Relaxed crystal structures

VOF (Pmmn), relaxed in r2SCAN+rVV10:
{"group": "Pmmn", "origin": 2, "cell": {"a": 3.122, "b": 3.752, "c": 5.483}, "sites": [["V", "2a", 0.25, 0.25, 0.1738], ["O", "2b", 0.25, 0.75, 0.0711], ["F", "2b", 0.25, 0.75, 0.6019]]}

MnOCl (Pmmn), relaxed in PBE:
{"group": "Pmmn", "origin": 2, "cell": {"a": 3.35, "b": 3.764, "c": 8.833}, "sites": [["Mn", "2a", 0.25, 0.25, 0.1038], ["O", "2b", 0.25, 0.75, 0.0471], ["Cl", "2b", 0.25, 0.75, 0.7052]]}

CrClF (Pmmn), relaxed in PBE:
{"group": "Pmmn", "origin": 2, "cell": {"a": 3.224, "b": 4.755, "c": 9.113}, "sites": [["Cr", "2a", 0.25, 0.25, 0.133], ["F", "2b", 0.25, 0.75, 0.0096], ["Cl", "2b", 0.25, 0.75, 0.6852]]}

TiOF (Pmmn), relaxed in PBE:
{"group": "Pmmn", "origin": 2, "cell": {"a": 3.049, "b": 4.016, "c": 6.443}, "sites": [["Ti", "2a", 0.25, 0.25, 0.1132], ["O", "2b", 0.25, 0.75, 0.103], ["F", "2b", 0.25, 0.75, 0.684]]}
